Relaxed crystal structures

Tm (P63/mmc), no spin, relaxed in r2SCAN+D4:
{"group": "P6_3/mmc", "cell": {"a": 3.555, "c": 5.497}, "sites": [["Tm", "2c", "1/3", "2/3", 0.25]]}
